Relaxed crystal structures

Ga2SbAs3 (P-3m1), relaxed in r2SCAN+rVV10:
{"group": "P-3m1", "cell": {"a": 3.868, "c": 9.451}, "sites": [["Ga", "2d", "1/3", "2/3", 0.3458], ["Sb", "1a", 0, 0, 0], ["As", "1b", 0, 0, 0.5], ["As", "2d", "1/3", "2/3", 0.8177]]}

Ga2SbAs3 (Cmc21), relaxed in r2SCAN+rVV10:
{"group": "Cmc2_1", "cell": {"a": 3.965, "b": 27.645, "c": 5.53}, "sites": [["Sb", "4a", 0, 0.0561, 0.97], ["As", "4a", 0, 0.5593, 0.2909], ["Ga", "4a", 0, 0.6384, 0.4868], ["As", "4a", 0, 0.1417, 0.7485], ["Ga", "4a", 0, 0.214, 0.001], ["As", "4a", 0, 0.7132, 0.2527]]}

Ga2SbAs3 (P3m1), relaxed in r2SCAN+rVV10:
{"group": "P3m1", "cell": {"a": 4.022, "c": 30.207}, "sites": [["As", "1a", 0, 0, 0], ["Ga", "1b", "1/3", "2/3", 0.0293], ["As", "1b", "1/3", "2/3", 0.1108], ["Ga", "1c", "2/3", "1/3", 0.1369], ["As", "1c", "2/3", "1/3", 0.2185], ["Ga", "1a", 0, 0, 0.2447], ["As", "1a", 0, 0, 0.3262], ["Ga", "1b", "1/3", "2/3", 0.3524], ["As", "1b", "1/3", "2/3", 0.4339], ["Ga", "1c", "2/3", "1/3", 0.4601], ["As", "1c", "2/3", "1/3", 0.5418], ["Ga", "1a", 0, 0, 0.5678], ["As", "1a", 0, 0, 0.6494], ["Sb", "1b", "1/3", "2/3", 0.6951], ["As", "1c", "2/3", "1/3", 0.7622], ["Sb", "1a", 0, 0, 0.8104], ["As", "1b", "1/3", "2/3", 0.8787], ["Sb", "1c", "2/3", "1/3", 0.9267]]}

Ga2SbAs3 (R3m), relaxed in r2SCAN+rVV10:
{"group": "R3m", "cell": {"a": 4.01, "c": 93.268}, "sites": [["As", "3a", 0, 0, 0], ["Ga", "3a", 0, 0, 0.342], ["As", "3a", 0, 0, 0.3684], ["Ga", "3a", 0, 0, 0.7103], ["As", "3a", 0, 0, 0.7367], ["Ga", "3a", 0, 0, 0.0785], ["As", "3a", 0, 0, 0.1049], ["Ga", "3a", 0, 0, 0.4468], ["As", "3a", 0, 0, 0.4732], ["Ga", "3a", 0, 0, 0.8151], ["As", "3a", 0, 0, 0.8415], ["Ga", "3a", 0, 0, 0.1833], ["As", "3a", 0, 0, 0.2099], ["Sb", "3a", 0, 0, 0.5584], ["As", "3a", 0, 0, 0.9139], ["Sb", "3a", 0, 0, 0.2632], ["As", "3a", 0, 0, 0.6188], ["Sb", "3a", 0, 0, 0.9683]]}

Ga2SbAs3 (Cm), relaxed in r2SCAN+rVV10:
{"group": "Cm", "cell": {"a": 52.299, "b": 4.036, "c": 4.095, "beta": 94.37}, "sites": [["As", "2a", 0, 0, 0], ["Ga", "2a", 0.5253, 0, -0.0881], ["As", "2a", 0.5523, 0, 0.442], ["Ga", "2a", 0.0788, 0, 0.4784], ["As", "2a", 0.1056, 0, 0.0038], ["Ga", "2a", 0.6321, 0, 0.0283], ["As", "2a", 0.6589, 0, 0.5543], ["Ga", "2a", 0.1854, 0, 0.5799], ["As", "2a", 0.2122, 0, 0.106], ["Ga", "2a", 0.7387, 0, 0.1356], ["As", "2a", 0.7655, 0, 0.6615], ["Ga", "2a", 0.2919, 0, 0.6506], ["As", "2a", 0.3199, 0, 0.1876], ["Sb", "2a", 0.8463, 0, 0.4888], ["As", "2a", 0.893, 0, 0.2944], ["Sb", "2a", 0.3948, 0, 0.8535], ["As", "2a", 0.445, 0, 0.9487], ["Sb", "2a", 0.9605, 0, 0.5574]]}

Ga2SbAs3 (P31), relaxed in r2SCAN+rVV10:
{"group": "P3_1", "cell": {"a": 7.142, "c": 10.197}, "sites": [["Sb", "3a", 0.1293, 0.0697, 0.8], ["Ga", "3a", 0.5003, 0.7423, -0.0239], ["Ga", "3a", 0.8559, 0.4194, 0.0146], ["As", "3a", 0.2472, 0.0934, 0.2787], ["As", "3a", 0.5487, 0.7205, 0.2185], ["As", "3a", 0.9033, 0.424, 0.2604]]}

Ga2SbAs3 (P3m1), relaxed in r2SCAN+rVV10:
{"group": "P3m1", "cell": {"a": 4.012, "c": 30.532}, "sites": [["As", "1a", 0, 0, 0], ["Ga", "1b", "1/3", "2/3", 0.0298], ["As", "1b", "1/3", "2/3", 0.1105], ["Ga", "1c", "2/3", "1/3", 0.1364], ["As", "1c", "2/3", "1/3", 0.2172], ["Ga", "1a", 0, 0, 0.2431], ["As", "1a", 0, 0, 0.3239], ["Ga", "1b", "1/3", "2/3", 0.3499], ["As", "1b", "1/3", "2/3", 0.4306], ["Ga", "1c", "2/3", "1/3", 0.4566], ["As", "1c", "2/3", "1/3", 0.5374], ["Ga", "1a", 0, 0, 0.5632], ["As", "1a", 0, 0, 0.6443], ["Sb", "1c", "2/3", "1/3", 0.6895], ["As", "1b", "1/3", "2/3", 0.7567], ["Sb", "1a", 0, 0, 0.8044], ["As", "1c", "2/3", "1/3", 0.8727], ["Sb", "1b", "1/3", "2/3", 0.9206]]}

Ga2SbAs3 (P3m1), relaxed in r2SCAN+rVV10:
{"group": "P3m1", "cell": {"a": 4.007, "c": 132.626}, "sites": [["As", "1a", 0, 0, 0], ["Ga", "1b", "1/3", "2/3", 0.0067], ["As", "1b", "1/3", "2/3", 0.0252], ["Ga", "1c", "2/3", "1/3", 0.0313], ["As", "1c", "2/3", "1/3", 0.0498], ["Ga", "1a", 0, 0, 0.0558], ["As", "1a", 0, 0, 0.0743], ["Ga", "1b", "1/3", "2/3", 0.0804], ["As", "1b", "1/3", "2/3", 0.0989], ["Ga", "1c", "2/3", "1/3", 0.1049], ["As", "1c", "2/3", "1/3", 0.1234], ["Ga", "1a", 0, 0, 0.1295], ["As", "1a", 0, 0, 0.1479], ["Ga", "1b", "1/3", "2/3", 0.154], ["As", "1b", "1/3", "2/3", 0.1725], ["Ga", "1c", "2/3", "1/3", 0.1786], ["As", "1c", "2/3", "1/3", 0.197], ["Ga", "1a", 0, 0, 0.2031], ["As", "1a", 0, 0, 0.2216], ["Ga", "1b", "1/3", "2/3", 0.2277], ["As", "1b", "1/3", "2/3", 0.2461], ["Ga", "1c", "2/3", "1/3", 0.2522], ["As", "1c", "2/3", "1/3", 0.2707], ["Ga", "1a", 0, 0, 0.2767], ["As", "1a", 0, 0, 0.2952], ["Ga", "1b", "1/3", "2/3", 0.3013], ["As", "1b", "1/3", "2/3", 0.3198], ["Ga", "1c", "2/3", "1/3", 0.3258], ["As", "1c", "2/3", "1/3", 0.3443], ["Ga", "1a", 0, 0, 0.3504], ["As", "1a", 0, 0, 0.3688], ["Ga", "1b", "1/3", "2/3", 0.3749], ["As", "1b", "1/3", "2/3", 0.3934], ["Ga", "1c", "2/3", "1/3", 0.3995], ["As", "1c", "2/3", "1/3", 0.4179], ["Ga", "1a", 0, 0, 0.424], ["As", "1a", 0, 0, 0.4425], ["Ga", "1b", "1/3", "2/3", 0.4486], ["As", "1b", "1/3", "2/3", 0.467], ["Ga", "1c", "2/3", "1/3", 0.4731], ["As", "1c", "2/3", "1/3", 0.4916], ["Ga", "1a", 0, 0, 0.4977], ["As", "1a", 0, 0, 0.5161], ["Ga", "1b", "1/3", "2/3", 0.5222], ["As", "1b", "1/3", "2/3", 0.5407], ["Ga", "1c", "2/3", "1/3", 0.5468], ["As", "1c", "2/3", "1/3", 0.5652], ["Ga", "1a", 0, 0, 0.5713], ["As", "1a", 0, 0, 0.5899], ["Ga", "1c", "2/3", "1/3", 0.596], ["As", "1c", "2/3", "1/3", 0.6146], ["Ga", "1b", "1/3", "2/3", 0.6206], ["As", "1b", "1/3", "2/3", 0.6394], ["Sb", "1c", "2/3", "1/3", 0.6499], ["As", "1a", 0, 0, 0.6665], ["Sb", "1b", "1/3", "2/3", 0.6773], ["As", "1c", "2/3", "1/3", 0.6942], ["Sb", "1a", 0, 0, 0.705], ["As", "1b", "1/3", "2/3", 0.722], ["Sb", "1c", "2/3", "1/3", 0.7327], ["As", "1a", 0, 0, 0.7498], ["Sb", "1b", "1/3", "2/3", 0.7605], ["As", "1c", "2/3", "1/3", 0.7777], ["Sb", "1a", 0, 0, 0.7883], ["As", "1b", "1/3", "2/3", 0.8055], ["Sb", "1c", "2/3", "1/3", 0.8162], ["As", "1a", 0, 0, 0.8333], ["Sb", "1b", "1/3", "2/3", 0.844], ["As", "1c", "2/3", "1/3", 0.8611], ["Sb", "1a", 0, 0, 0.8718], ["As", "1b", "1/3", "2/3", 0.8889], ["Sb", "1c", "2/3", "1/3", 0.8995], ["As", "1a", 0, 0, 0.9166], ["Sb", "1b", "1/3", "2/3", 0.9273], ["As", "1c", "2/3", "1/3", 0.9444], ["Sb", "1a", 0, 0, 0.9551], ["As", "1b", "1/3", "2/3", 0.9722], ["Sb", "1c", "2/3", "1/3", 0.983]]}

Ga2SbAs3 (R3m), no spin, relaxed in r2SCAN+rVV10:
{"group": "R3m", "cell": {"a": 4.022, "c": 60.64}, "sites": [["As", "3a", 0, 0, 0], ["Ga", "3a", 0, 0, 0.3479], ["As", "3a", 0, 0, 0.3885], ["Ga", "3a", 0, 0, 0.7348], ["As", "3a", 0, 0, 0.7756], ["Ga", "3a", 0, 0, 0.1219], ["As", "3a", 0, 0, 0.1626], ["Ga", "3a", 0, 0, 0.5088], ["As", "3a", 0, 0, 0.5496], ["Sb", "3a", 0, 0, 0.9057], ["As", "3a", 0, 0, 0.2729], ["Sb", "3a", 0, 0, 0.6301]]}

Ga2SbAs3 (P3m1), relaxed in r2SCAN+rVV10:
{"group": "P3m1", "cell": {"a": 4.012, "c": 40.532}, "sites": [["Ga", "1a", 0, 0, 0], ["Ga", "1a", 0, 0, 0.1612], ["Ga", "1a", 0, 0, 0.4021], ["Ga", "1b", "1/3", "2/3", 0.2415], ["Ga", "1b", "1/3", "2/3", 0.4824], ["Ga", "1b", "1/3", "2/3", 0.9198], ["Ga", "1c", "2/3", "1/3", 0.0805], ["Ga", "1c", "2/3", "1/3", 0.3218], ["Sb", "1a", 0, 0, 0.5781], ["Sb", "1a", 0, 0, 0.8427], ["Sb", "1b", "1/3", "2/3", 0.6656], ["Sb", "1c", "2/3", "1/3", 0.7537], ["As", "1a", 0, 0, 0.0607], ["As", "1a", 0, 0, 0.2218], ["As", "1a", 0, 0, 0.4629], ["As", "1a", 0, 0, 0.718], ["As", "1b", "1/3", "2/3", 0.3021], ["As", "1b", "1/3", "2/3", 0.5438], ["As", "1b", "1/3", "2/3", 0.807], ["As", "1b", "1/3", "2/3", 0.9804], ["As", "1c", "2/3", "1/3", 0.1415], ["As", "1c", "2/3", "1/3", 0.3825], ["As", "1c", "2/3", "1/3", 0.6298], ["As", "1c", "2/3", "1/3", 0.8979]]}
